Relaxed structures from a DFT study of these cases:
- Al on Zn's site with added H near the interface of amorphous Al2O3 on amorphous InGaZn4O7
- Al on Zn's site near the interface of amorphous Al2O3 on amorphous InGaZn4O7

They can include metastable forms and reference structures, such as a clean host or a free molecule. Learned potentials proposed many of the starting structures, and made any amorphous part.

A periodic cell (Al53Ga11HIn11O155Zn43, charge +1, net moment 1 μB), relaxed in r2SCAN:
274
Lattice="11 0 0 0 11 0 0 0 25.5228" pbc="T T T"
Al 3.638 1.353 0.025
Zn 3.574 4.387 0.054
Zn 0.568 1.329 0.198
O 5.522 3.883 0.161
O 8.576 7.754 0.175
Al 10.696 4.572 0.352
Zn 2.249 6.97 0.39
Zn 5.102 8.636 0.384
Ga 6.65 0.495 0.518
Zn 10.524 7.894 0.452
O 7.016 9.726 0.583
In 7.575 5.811 0.674
O 3.221 8.848 0.788
Zn 8.617 2.306 1.409
O 2.994 5.594 1.438
O 6.013 7.199 1.428
O 3.961 1.866 1.684
O 10.42 1.548 1.805
O 7.755 3.977 2.046
O 6.877 1.357 2.122
O 10.857 4.459 2.14
O 0.886 7.594 2.088
In 7.745 8.443 2.133
In 5.707 3.189 2.268
Zn 4.466 6.513 2.38
Zn 1.362 5.678 2.589
O 8.688 6.582 2.554
Zn 2.382 8.882 2.622
Zn 10.668 10.884 2.748
Ga 3.056 0.953 3.023
O 9.541 9.331 2.981
O 1.663 10.676 2.987
Zn 0.323 2.757 3.166
O 4.868 4.863 3.306
Zn 10.5 7.656 3.51
In 8.941 4.798 3.625
O 3.802 7.9 3.628
O 6.962 9.586 3.668
O 2.151 2.402 3.804
O 4.386 10.974 3.826
Zn 6.311 0.622 3.855
O 5.483 2.496 4.382
Zn 5.265 8.963 4.436
O 1.944 5.457 4.459
Ga 8.656 10.007 4.632
O 10.178 3.343 4.704
In 3.424 3.83 4.656
O 10.29 0.162 4.773
Zn 5.754 5.755 4.79
O 0.961 8.407 4.841
O 9.949 6.346 5.031
Zn 1.093 10.368 4.997
Zn 2.623 7.276 5.083
O 7.568 5.009 5.261
O 7.674 0.445 5.362
O 6.359 7.385 5.555
Zn 4.268 0.528 5.697
In 0.359 4.809 5.75
Zn 9.412 1.588 5.883
Ga 8.139 6.851 5.89
O 8.905 8.678 5.909
O 4.664 4.675 6.062
O 2.398 0.179 6.185
In 6.444 3.253 6.165
O 5.05 9.76 6.215
O 1.83 3.532 6.633
In 10.794 7.969 6.558
O 3.267 7.69 6.858
Zn 6.629 10.822 6.9
O 5.37 1.47 7.05
Zn 1.462 1.626 6.951
O 8.184 2.473 7.151
Zn 5.306 8.116 7.196
O 0.557 6.154 7.435
Zn 2.827 9.585 7.385
O 10.677 1.419 7.598
O 8.684 6.808 7.726
O 0.86 9.242 7.752
Zn 4.688 5.181 7.911
O 6.226 4.056 8.219
Zn 2.254 6.86 8.253
Zn 4.196 1.158 8.55
Zn 9.677 2.856 8.514
Ga 1.962 3.806 8.481
O 6.747 9.743 8.489
O 5.604 6.8 8.558
Zn 0.016 10.757 8.567
Zn 6.943 2.343 8.763
Zn 7.299 5.622 8.804
O 2.533 2.089 8.896
Zn 10.242 5.718 8.915
O 3.835 10.273 8.944
O 3.106 5.113 9.017
In 8.307 8.502 8.973
O 0.397 3.961 9.414
O 8.788 4.481 9.36
O 9.458 10.098 9.674
O 5.59 1.479 9.963
O 8.52 2.054 10.067
O 2.545 7.472 10.064
Zn 5.685 10.296 10.102
O 1.12 10.836 10.213
O 10.495 7.089 10.284
O 7.574 7.147 10.398
Zn 5.62 7.392 10.4
In 2.836 9.548 10.672
Ga 8.53 0.363 10.761
In 1.975 1.597 10.869
Zn 3.451 5.613 10.903
Ga 8.422 3.698 11.081
Ga 1.077 7.203 11.152
Zn 0.396 4.38 11.343
O 4.782 8.903 11.286
Zn 10.71 9.848 11.318
Ga 5.383 2.55 11.399
O 3.625 3.329 11.427
O 6.61 3.911 11.433
O 7.077 10.575 11.464
Zn 8.996 6.958 11.691
O 3.403 0.35 11.792
O 9.605 4.932 11.854
O 4.976 6.193 11.925
O 1.196 8.796 12.043
O 9.786 0.371 12.106
O 1.733 5.688 12.108
O 0.722 2.636 12.156
H 3.301 3.629 12.299
O 9.38 8.646 12.658
Zn 6.451 5.326 12.8
O 8.487 2.648 12.931
Zn 4.787 7.88 12.988
Zn 7.749 9.65 13.007
Ga 10.18 1.882 13.053
O 5.457 1.836 13.253
Al 4.027 0.506 13.387
O 7.987 6.188 13.652
Zn 0.012 8.614 13.692
Zn 9.714 5.306 13.779
O 3.065 7.496 13.879
Al 2.086 5.999 13.982
Ga 7.162 2.423 14.149
O 6.39 8.4 14.098
O 3.173 1.744 14.217
Zn 1.491 2.716 14.164
O 3.024 4.333 14.154
O 0.269 6.713 14.182
O 0.15 1.252 14.425
Al 4.366 3.086 14.357
O 10.709 3.841 14.415
O 6.058 4.028 14.401
O 4.222 10.012 14.35
O 7.2 10.759 14.594
O 1.278 9.645 14.817
Al 7.619 7.365 14.945
Al 2.876 8.884 14.941
Al 5.815 9.817 15.266
Al 0.374 10.993 15.552
O 7.835 1.932 15.802
O 9.109 7.815 15.809
O 1.819 5.86 15.86
O 9.72 10.408 15.945
Al 8.152 0.208 15.996
Al 0.236 6.72 15.993
O 4.476 3.086 16.124
Al 10.839 3.831 16.146
Al 6.009 4.909 16.065
O 4.378 5.614 16.082
Al 2.973 4.412 16.217
O 6.781 6.498 16.197
O 1.552 3.216 16.268
O 5.334 0.169 16.58
O 10.186 5.46 16.637
O 3.212 8.352 16.58
O 6.452 8.964 16.703
O 7.466 4.24 16.951
O 0.391 8.184 17.033
Al 9.773 8.949 16.962
O 0.916 0.523 17.057
Al 4.848 1.746 17.212
O 9.884 2.929 17.252
Al 8.002 2.591 17.536
Al 3.599 6.474 17.483
Al 1.63 1.969 17.568
Al 8.665 5.383 17.599
O 7.764 0.057 17.738
Al 6.474 7.504 17.803
Al 1.962 8.639 17.839
O 3.287 1.517 18
O 3.084 4.724 17.974
Al 6.128 10.272 18.004
O 6.191 2.426 18.189
O 5.099 6.556 18.46
O 7.841 6.628 18.545
O 2.454 7.18 18.632
O 9.506 9.43 18.653
O 2.266 10.023 18.841
O 1.11 2.94 18.938
O 8.814 1.924 19.09
Al 10.232 3.082 19.13
O 9.198 4.582 19.136
O 5.984 8.837 19.076
Al 8.975 0.156 19.243
O 5.146 0.191 19.329
Al 3.369 0.319 19.297
Al 2.534 4.182 19.547
Al 5.78 3.116 19.748
O 3.982 3.106 20.119
O 6.495 4.709 20.067
O 1.142 5.302 20.075
Al 5.222 5.933 20.114
O 0.747 8.41 20.126
Al 10.016 8.508 20.063
Al 8.2 5.636 20.184
O 10.699 0.262 20.254
Al 2.033 6.962 20.346
Al 1.2 10.139 20.435
O 9.356 6.998 20.476
O 7.788 10.805 20.55
O 3.59 5.576 20.638
Al 5.058 8.641 20.582
O 2.466 0.407 20.808
Al 6.153 0.358 20.913
O 10.547 3.035 20.957
O 3.326 8.33 20.977
O 5.955 2.089 21.165
O 5.888 7.167 21.197
Al 0.571 4.38 21.438
O 9.545 9.19 21.643
Al 10.765 1.432 21.68
O 5.302 9.992 21.652
Al 4.297 2.629 21.864
O 2.196 3.773 22.028
O 8.385 5.559 22.04
O 1.846 6.645 22.146
Al 9.05 7.306 22.205
Al 8.435 10.481 22.23
O 0.961 10.069 22.366
O 9.251 1.129 22.522
Al 3.3 5.336 22.522
Al 2.367 0.317 22.603
O 3.988 1.141 22.767
O 4.735 4.093 22.809
Al 2.99 8.068 22.76
O 1.089 1.62 22.933
O 6.852 0.323 22.959
O 10.793 4.824 22.974
O 7.65 7.951 23.01
Al 5.995 7.223 23.101
O 4.231 6.828 23.157
O 10.456 7.499 23.286
O 7.564 3.381 23.394
Al 8.964 4.585 23.356
Al 10.637 9.312 23.398
Al 5.08 10.552 23.392
Al 7.911 1.661 23.547
O 3.272 9.839 23.487
Al 0.834 6.357 23.674
Al 1.662 3.267 23.772
O 8.983 9.953 23.9
Al 6.054 4.219 24.007
O 2.29 5.088 24.086
O 5.766 8.87 24.094
O 6.556 5.881 24.212
O 1.957 7.862 24.238
Al 7.723 8.892 24.567
O 3.053 2.741 24.732
Al 2.136 9.567 25.022
O 5.064 0.408 25.075
O 0.418 3.16 25.104
O 9.086 4.725 25.133
O 0.313 9.536 25.105
O 8.015 1.466 25.269
O 0.354 6.141 25.435
O 2.191 0.328 25.471

A periodic cell (Al53Ga11HIn11O155Zn43, charge +2), relaxed in r2SCAN:
274
Lattice="11 0 0 0 11 0 0 0 25.5228" pbc="T T T"
O 2.166 0.328 0.006
Al 3.61 1.357 0.064
Zn 3.566 4.402 0.051
Zn 0.545 1.333 0.225
O 5.532 3.923 0.174
O 8.534 7.725 0.182
Al 10.68 4.574 0.368
Zn 2.224 6.981 0.408
Zn 10.496 7.888 0.422
Zn 5.08 8.643 0.414
Ga 6.636 0.504 0.53
In 7.527 5.795 0.644
O 6.989 9.731 0.606
O 3.201 8.847 0.81
Zn 8.606 2.338 1.422
O 6.021 7.184 1.448
O 2.985 5.594 1.45
O 3.94 1.9 1.716
O 10.406 1.582 1.843
O 6.856 1.4 2.129
O 7.748 4.021 2.08
O 0.887 7.595 2.055
In 7.742 8.445 2.135
O 10.843 4.483 2.162
In 5.681 3.211 2.276
Zn 4.452 6.52 2.375
Zn 1.356 5.698 2.603
O 8.777 6.655 2.633
Zn 2.339 8.901 2.652
Zn 10.705 10.914 2.793
O 9.525 9.39 2.953
O 1.66 10.697 3.044
Ga 3.036 0.967 3.058
Zn 0.338 2.785 3.171
O 4.882 4.887 3.333
Zn 10.468 7.68 3.454
In 8.968 4.837 3.643
O 3.8 7.905 3.624
O 6.94 9.576 3.667
Zn 6.308 0.6 3.818
O 2.154 2.446 3.826
O 4.401 10.992 3.805
O 5.397 2.503 4.442
Zn 5.218 9.014 4.431
O 1.949 5.46 4.474
Ga 8.645 10.027 4.602
O 10.212 3.382 4.722
In 3.442 3.855 4.67
O 0.952 8.371 4.744
O 10.277 0.178 4.788
Zn 5.724 5.837 4.813
O 9.979 6.308 5.115
Zn 2.623 7.293 5.075
O 7.555 5.075 5.243
Zn 1.035 10.334 5.186
O 7.651 0.466 5.325
O 6.35 7.432 5.619
Zn 4.33 0.671 5.667
Zn 9.415 1.624 5.831
In 0.397 4.817 5.794
O 8.915 8.674 5.835
Ga 8.13 6.89 5.91
O 2.475 0.316 6.137
In 6.446 3.331 6.146
O 4.655 4.73 6.089
O 4.998 9.829 6.192
In 10.792 7.926 6.486
O 1.866 3.591 6.706
O 3.274 7.73 6.839
Zn 6.599 10.868 6.854
Zn 1.487 1.671 6.961
O 8.196 2.547 7.047
O 5.397 1.538 7.138
Zn 5.336 8.218 7.242
O 0.808 9.512 7.279
Zn 2.891 9.663 7.307
O 0.6 6.206 7.492
O 10.688 1.499 7.551
O 8.755 6.916 7.748
Zn 4.731 5.203 7.952
O 6.292 4.109 8.213
Zn 2.381 6.812 8.239
Zn 9.643 2.901 8.417
O 6.709 9.735 8.398
Zn 10.963 10.775 8.443
Zn 4.147 1.169 8.633
Ga 2.018 3.794 8.569
O 5.637 6.839 8.568
Zn 6.837 2.294 8.67
Zn 7.35 5.697 8.787
O 3.918 10.256 8.871
O 2.467 2.057 8.995
Zn 10.323 5.777 8.97
In 8.302 8.628 8.973
O 3.175 5.1 9.116
O 8.852 4.566 9.322
O 0.423 3.989 9.425
O 9.542 10.132 9.66
O 8.444 2.035 9.86
O 5.598 1.429 9.986
O 2.491 7.603 9.957
O 1.204 10.6 9.964
Zn 5.824 10.379 10.099
O 7.653 7.231 10.377
Zn 5.679 7.415 10.405
In 2.956 9.574 10.616
O 10.53 6.681 10.713
Ga 8.743 0.552 10.89
In 1.586 1.406 10.859
Ga 8.453 3.619 10.876
Zn 3.662 5.334 11.053
Ga 1.204 7.225 11.178
Zn 0.535 4.457 11.318
O 4.897 8.982 11.275
Zn 10.81 9.943 11.287
O 7.369 10.475 11.326
O 6.738 3.861 11.4
O 10.46 1.01 11.521
Ga 5.509 2.475 11.482
O 3.953 3.458 11.679
O 3.219 0.347 11.815
Zn 8.932 7.298 11.792
O 5.124 6.242 11.94
O 9.8 3.999 12.045
O 1.887 5.75 12.126
O 1.244 8.813 12.071
O 1.325 2.882 12.305
O 9.475 9.003 12.635
Zn 6.501 5.199 12.817
O 8.369 1.862 12.873
Zn 4.83 7.925 12.947
Al 2.907 3.239 13.049
O 5.623 1.455 13.072
Ga 10.184 2.238 13.074
Zn 7.685 9.773 13.053
Al 4.093 0.54 13.316
O 8.162 6.334 13.44
Zn 0.034 8.525 13.636
Zn 9.68 5.185 13.694
Al 2.031 6.09 14.015
O 3.171 7.488 13.966
O 3.214 1.839 14.085
Ga 7.086 2.207 14.126
O 6.408 8.391 14.077
O 10.998 0.95 14.155
O 2.812 4.498 14.236
O 0.229 6.614 14.186
O 6.556 4.009 14.349
O 4.186 10.046 14.352
O 10.39 3.608 14.481
O 7.187 10.704 14.68
Zn 1.536 1.821 14.867
Al 7.62 7.306 14.899
O 1.212 9.5 14.851
Al 2.875 8.917 14.971
H 4.289 6.345 15.166
Al 5.764 9.814 15.285
Al 0.204 10.817 15.445
O 9.079 7.791 15.806
O 7.786 1.872 15.884
O 4.379 5.744 15.925
Al 6.077 4.635 15.972
O 1.878 6.071 15.966
Al 0.212 6.731 16.032
Al 8.079 0.175 16.101
Al 3.08 4.325 16.073
O 6.772 6.35 16.082
O 9.66 10.387 16.118
O 1.534 3.267 16.244
O 4.694 3.32 16.211
Al 10.773 3.788 16.152
O 5.309 0.171 16.592
O 1.138 0.693 16.585
O 10.181 5.425 16.623
O 3.18 8.412 16.624
O 6.334 8.886 16.688
O 7.495 4.181 17.037
Al 4.898 1.828 17.141
O 0.312 8.186 17.093
Al 9.667 8.876 17.052
O 9.937 2.849 17.309
Al 3.418 6.487 17.423
Al 1.651 2.013 17.572
Al 7.986 2.546 17.578
Al 8.658 5.355 17.611
Al 6.395 7.412 17.738
O 7.681 10.95 17.822
O 3.313 1.556 17.944
O 3.06 4.726 17.857
Al 1.892 8.666 17.867
Al 6.028 10.21 18.021
O 6.207 2.345 18.253
O 5.01 6.469 18.353
O 7.808 6.619 18.498
O 2.4 7.211 18.655
O 9.459 9.409 18.721
O 2.093 10.146 18.763
O 1.12 2.914 18.953
O 8.79 1.886 19.117
O 5.893 8.755 19.059
Al 10.215 3.052 19.161
O 9.21 4.58 19.158
Al 8.892 0.119 19.295
Al 3.319 0.35 19.264
O 5.066 0.109 19.365
Al 2.55 4.217 19.477
Al 5.765 3.108 19.76
Al 5.193 5.941 20.049
O 3.959 3.128 20.087
O 6.476 4.714 20.057
O 1.143 5.277 20.067
O 0.727 8.421 20.148
Al 9.996 8.506 20.116
Al 8.174 5.622 20.191
O 10.657 0.261 20.27
Al 2.013 6.963 20.364
Al 1.151 10.16 20.448
O 9.29 7.01 20.486
O 3.565 5.591 20.605
Al 5.018 8.643 20.594
O 7.723 10.781 20.605
O 2.446 0.399 20.801
Al 6.081 0.347 20.926
O 10.549 3.01 20.971
O 3.28 8.352 20.983
O 5.891 2.076 21.177
O 5.845 7.152 21.178
Al 0.598 4.343 21.438
Al 10.734 1.411 21.713
O 9.53 9.197 21.686
O 5.283 9.966 21.699
Al 4.216 2.65 21.857
O 2.225 3.742 22.047
O 8.381 5.54 22.055
O 1.825 6.631 22.15
Al 9.014 7.287 22.227
Al 8.38 10.463 22.274
O 0.932 10.084 22.373
O 9.218 1.112 22.548
Al 3.293 5.341 22.52
Al 2.346 0.318 22.605
O 3.955 1.148 22.772
O 4.718 4.102 22.804
Al 2.96 8.08 22.77
O 6.815 0.321 23.019
O 1.068 1.62 22.955
O 10.806 4.789 22.975
O 7.613 7.962 23.001
O 4.202 6.841 23.148
Al 5.962 7.226 23.087
O 10.431 7.484 23.297
O 7.551 3.375 23.401
Al 8.972 4.557 23.358
Al 10.603 9.311 23.4
Al 5.054 10.559 23.423
O 3.241 9.85 23.511
Al 7.884 1.657 23.572
Al 0.822 6.347 23.68
Al 1.65 3.266 23.796
O 8.947 9.938 23.937
Al 6.039 4.221 23.991
O 2.282 5.088 24.091
O 5.741 8.86 24.126
O 6.529 5.887 24.196
O 1.933 7.861 24.246
Al 7.676 8.881 24.582
O 3.045 2.744 24.755
Al 2.112 9.571 25.043
O 5.035 0.413 25.111
O 0.409 3.162 25.134
O 9.069 4.713 25.142
O 0.288 9.536 25.105
O 8.005 1.48 25.297
O 0.333 6.134 25.436

A periodic cell (Al53Ga11HIn11O155Zn43, charge +2), relaxed in r2SCAN:
274
Lattice="11 0 0 0 11 0 0 0 25.5228" pbc="T T T"
O 2.178 0.32 0.016
Al 3.62 1.352 0.064
Zn 3.57 4.391 0.052
Zn 0.555 1.326 0.221
O 5.529 3.903 0.17
O 8.559 7.743 0.175
Al 10.684 4.573 0.362
Zn 2.244 6.968 0.393
Zn 10.515 7.9 0.429
Zn 5.093 8.639 0.389
Ga 6.645 0.496 0.513
O 6.999 9.724 0.588
In 7.557 5.807 0.657
O 3.212 8.839 0.798
Zn 8.623 2.308 1.413
O 2.995 5.592 1.449
O 6.024 7.19 1.432
O 3.948 1.884 1.721
O 10.423 1.558 1.849
O 6.874 1.371 2.12
O 7.769 3.989 2.07
O 0.884 7.594 2.076
In 7.751 8.447 2.128
O 10.854 4.469 2.158
In 5.71 3.195 2.268
Zn 4.47 6.516 2.376
Zn 1.362 5.693 2.593
O 8.737 6.616 2.596
Zn 2.362 8.886 2.638
Zn 10.716 10.897 2.81
O 9.541 9.364 2.974
Ga 3.051 0.946 3.061
O 1.675 10.672 3.057
Zn 0.346 2.773 3.174
O 4.898 4.877 3.322
Zn 10.478 7.66 3.492
In 8.967 4.813 3.641
O 3.805 7.895 3.626
O 6.956 9.57 3.671
Zn 6.329 0.599 3.829
O 4.417 10.973 3.814
O 2.162 2.413 3.856
O 5.454 2.499 4.41
Zn 5.243 8.982 4.434
O 1.968 5.438 4.459
In 3.47 3.839 4.643
Ga 8.659 9.999 4.622
O 10.225 3.361 4.733
O 10.3 0.155 4.815
Zn 5.752 5.775 4.827
O 0.955 8.352 4.805
O 9.976 6.303 5.074
Zn 2.632 7.273 5.079
Zn 1.061 10.298 5.179
O 7.574 5.016 5.267
O 7.668 0.433 5.352
O 6.376 7.395 5.58
Zn 4.335 0.597 5.672
In 0.406 4.817 5.771
Zn 9.418 1.577 5.884
Ga 8.151 6.853 5.91
O 8.933 8.648 5.854
O 4.657 4.683 6.099
O 2.476 0.274 6.153
In 6.458 3.266 6.173
O 5.011 9.771 6.218
In 10.802 7.932 6.554
O 1.86 3.573 6.721
Zn 1.454 1.681 6.81
O 3.285 7.693 6.844
Zn 6.626 10.803 6.89
O 5.412 1.479 7.08
O 8.207 2.475 7.124
Zn 5.354 8.131 7.212
Zn 2.915 9.617 7.341
O 0.846 9.48 7.403
O 0.619 6.164 7.45
O 10.733 1.489 7.582
O 8.746 6.851 7.738
Zn 4.695 5.132 7.98
O 6.266 4.047 8.218
Zn 2.382 6.782 8.251
O 6.745 9.656 8.429
Zn 9.703 2.878 8.489
O 5.621 6.771 8.541
Zn 0.05 10.8 8.539
Zn 4.216 1.188 8.577
Ga 2.005 3.794 8.575
Zn 6.973 2.326 8.753
Zn 7.326 5.622 8.827
Zn 10.29 5.734 8.933
O 3.874 10.303 8.923
In 8.324 8.5 9.048
O 2.646 2.159 9.11
O 3.165 5.077 9.193
O 8.839 4.487 9.317
O 0.42 3.988 9.448
O 9.52 10.1 9.63
O 2.486 7.641 9.924
O 5.661 1.434 9.966
O 8.569 2.045 10.024
Zn 5.736 10.282 10.066
O 1.145 10.819 10.179
O 10.522 7.107 10.292
O 7.57 7.109 10.412
Zn 5.563 7.337 10.375
In 2.88 9.584 10.655
Ga 8.618 0.37 10.758
In 1.942 1.55 10.971
Ga 8.481 3.681 11.042
Ga 1.157 7.223 11.087
Zn 3.547 5.146 11.211
O 6.682 3.921 11.325
O 4.813 8.911 11.256
Zn 10.76 9.842 11.328
Ga 5.49 2.504 11.412
Zn 0.438 4.404 11.368
O 7.198 10.457 11.367
Zn 9.027 6.951 11.695
O 9.633 4.917 11.842
O 3.376 0.334 11.862
O 4.997 6.21 11.935
O 3.981 3.377 12.029
O 9.91 0.449 12.052
O 1.76 5.728 12.103
O 1.255 8.775 12.07
O 0.772 2.68 12.214
O 9.42 8.668 12.619
Zn 6.518 5.321 12.701
O 8.461 2.609 12.891
Zn 4.784 7.907 12.941
Zn 7.75 9.6 12.991
Ga 10.183 1.943 13.114
O 5.599 1.636 13.189
Al 4.096 0.525 13.424
O 8.007 6.202 13.615
Zn 0.029 8.592 13.668
Zn 9.667 5.243 13.78
Al 4.251 3.272 13.9
Al 1.979 6.022 13.987
O 3.142 7.417 14.002
Ga 7.116 2.36 14.1
O 6.373 8.366 14.085
Zn 1.54 2.627 14.18
O 6.012 4.03 14.242
O 0.216 6.675 14.186
O 3.291 1.793 14.281
O 2.871 4.416 14.258
O 0.205 1.179 14.395
O 10.579 3.713 14.391
O 4.211 9.986 14.358
O 7.225 10.692 14.575
O 1.267 9.585 14.845
Al 7.569 7.307 14.95
Al 2.876 8.878 14.978
H 4.178 6.388 15.221
Al 5.818 9.803 15.242
Al 0.354 10.941 15.557
O 7.804 1.908 15.758
O 9.052 7.753 15.847
O 1.763 5.925 15.924
O 9.695 10.371 15.934
Al 8.138 0.192 15.975
Al 5.952 4.734 16.002
O 4.293 5.769 15.97
Al 0.145 6.713 16.014
O 4.567 3.309 16.082
Al 10.753 3.757 16.119
O 6.667 6.401 16.136
O 1.487 3.198 16.241
Al 2.874 4.403 16.155
O 5.332 0.195 16.532
O 10.123 5.394 16.588
O 3.166 8.332 16.628
O 6.413 8.937 16.683
O 7.445 4.181 16.904
Al 9.702 8.929 16.977
O 0.889 0.497 17.055
Al 4.825 1.822 17.076
O 0.32 8.176 17.055
O 9.847 2.849 17.255
Al 1.593 1.954 17.547
Al 7.957 2.529 17.526
Al 3.47 6.518 17.506
Al 8.608 5.343 17.57
O 7.733 0.07 17.719
Al 6.404 7.469 17.769
O 3.282 1.542 17.91
O 3.076 4.747 17.901
Al 1.878 8.653 17.873
Al 6.081 10.279 17.983
O 6.146 2.41 18.153
O 5.025 6.517 18.406
O 7.78 6.598 18.495
O 2.367 7.189 18.664
O 9.45 9.44 18.656
O 2.244 10.049 18.835
O 1.093 2.95 18.905
O 5.912 8.818 19.038
O 8.754 1.928 19.117
Al 10.194 3.067 19.13
O 9.176 4.58 19.112
O 5.113 0.178 19.322
Al 8.935 0.161 19.253
Al 3.349 0.366 19.259
Al 2.511 4.194 19.49
Al 5.742 3.104 19.716
O 6.461 4.703 20.038
O 3.94 3.108 20.076
O 1.127 5.285 20.079
Al 5.191 5.933 20.086
O 0.71 8.431 20.114
Al 9.979 8.53 20.064
O 10.668 0.266 20.243
Al 8.17 5.63 20.162
Al 1.993 6.963 20.372
O 9.283 7.027 20.447
Al 1.181 10.159 20.424
O 3.562 5.577 20.62
Al 5.017 8.652 20.572
O 7.747 10.793 20.553
O 2.442 0.446 20.783
Al 6.111 0.361 20.902
O 10.544 3.017 20.947
O 3.287 8.337 20.984
O 5.904 2.09 21.143
O 5.854 7.169 21.171
Al 0.579 4.347 21.443
Al 10.745 1.418 21.686
O 9.528 9.198 21.652
O 5.277 9.99 21.657
Al 4.237 2.644 21.843
O 2.208 3.748 22.045
O 8.391 5.545 22.022
O 1.825 6.635 22.155
Al 9.026 7.298 22.193
Al 8.397 10.477 22.235
O 0.944 10.083 22.345
O 9.228 1.121 22.521
Al 3.289 5.334 22.521
Al 2.351 0.326 22.585
O 3.965 1.149 22.759
O 4.72 4.094 22.802
Al 2.971 8.074 22.768
O 1.068 1.617 22.948
O 6.824 0.332 22.971
O 10.795 4.797 22.978
O 7.628 7.947 22.998
O 4.212 6.831 23.149
Al 5.973 7.225 23.085
Al 8.959 4.576 23.35
O 10.438 7.491 23.273
O 7.553 3.379 23.394
Al 10.614 9.315 23.378
Al 5.058 10.568 23.395
O 3.246 9.853 23.498
Al 7.896 1.661 23.551
Al 0.818 6.35 23.677
Al 1.651 3.259 23.792
O 8.956 9.947 23.903
Al 6.041 4.218 23.995
O 2.282 5.085 24.094
O 5.75 8.871 24.096
O 6.542 5.882 24.196
O 1.941 7.861 24.244
Al 7.698 8.883 24.563
O 3.042 2.734 24.756
Al 2.122 9.571 25.033
O 5.047 0.417 25.091
O 0.408 3.155 25.131
O 9.075 4.721 25.135
O 0.297 9.542 25.086
O 8.014 1.471 25.276
O 0.339 6.139 25.437
